Relaxed crystal structures

Li3SeF (Pm-3m), relaxed in HSE06:
{"group": "Pm-3m", "cell": {"a": 3.958}, "sites": [["Li", "3c", 0, 0.5, 0.5], ["Se", "1a", 0, 0, 0], ["F", "1b", 0.5, 0.5, 0.5]]}

Li3TeF (Pm-3m), relaxed in HSE06:
{"group": "Pm-3m", "cell": {"a": 4.186}, "sites": [["Li", "3c", 0, 0.5, 0.5], ["Te", "1a", 0, 0, 0], ["F", "1b", 0.5, 0.5, 0.5]]}

CsNiF3 (Pm-3m), relaxed in HSE06:
{"group": "Pm-3m", "cell": {"a": 4.203}, "sites": [["F", "3c", 0, 0.5, 0.5], ["Cs", "1a", 0, 0, 0], ["Ni", "1b", 0.5, 0.5, 0.5]]}

Li3PoF (Pm-3m), relaxed in HSE06:
{"group": "Pm-3m", "cell": {"a": 4.279}, "sites": [["Li", "3c", 0, 0.5, 0.5], ["Po", "1a", 0, 0, 0], ["F", "1b", 0.5, 0.5, 0.5]]}

CsVF3 (Pm-3m), relaxed in HSE06:
{"group": "Pm-3m", "cell": {"a": 4.29}, "sites": [["F", "3c", 0, 0.5, 0.5], ["Cs", "1a", 0, 0, 0], ["V", "1b", 0.5, 0.5, 0.5]]}

CsMgF3 (R-3m), relaxed in HSE06:
{"group": "R-3m", "cell": {"a": 6.198, "c": 22.26}, "sites": [["Cs", "3a", 0, 0, 0], ["Cs", "6c", 0, 0, 0.2117], ["Mg", "3b", 0, 0, 0.5], ["Mg", "6c", 0, 0, 0.3777], ["F", "9e", 0.5, 0, 0], ["F", "18h", 0.1384, 0.8616, 0.5593]]}

CsMgF3 (P63/mmc), relaxed in HSE06:
{"group": "P6_3/mmc", "cell": {"a": 6.074, "c": 14.548}, "sites": [["Cs", "2b", 0, 0, 0.25], ["Cs", "4f", "1/3", "2/3", 0.0985], ["Mg", "2a", 0, 0, 0], ["Mg", "4f", "1/3", "2/3", 0.6524], ["F", "6h", 0.528, 0.056, 0.25], ["F", "12k", 0.1667, 0.3334, 0.5788]]}

CsMgF3 (P63/mmc), relaxed in HSE06:
{"group": "P6_3/mmc", "cell": {"a": 6.356, "c": 5.25}, "sites": [["Cs", "2c", "1/3", "2/3", 0.25], ["Mg", "2a", 0, 0, 0], ["F", "6h", 0.8638, 0.7276, 0.25]]}
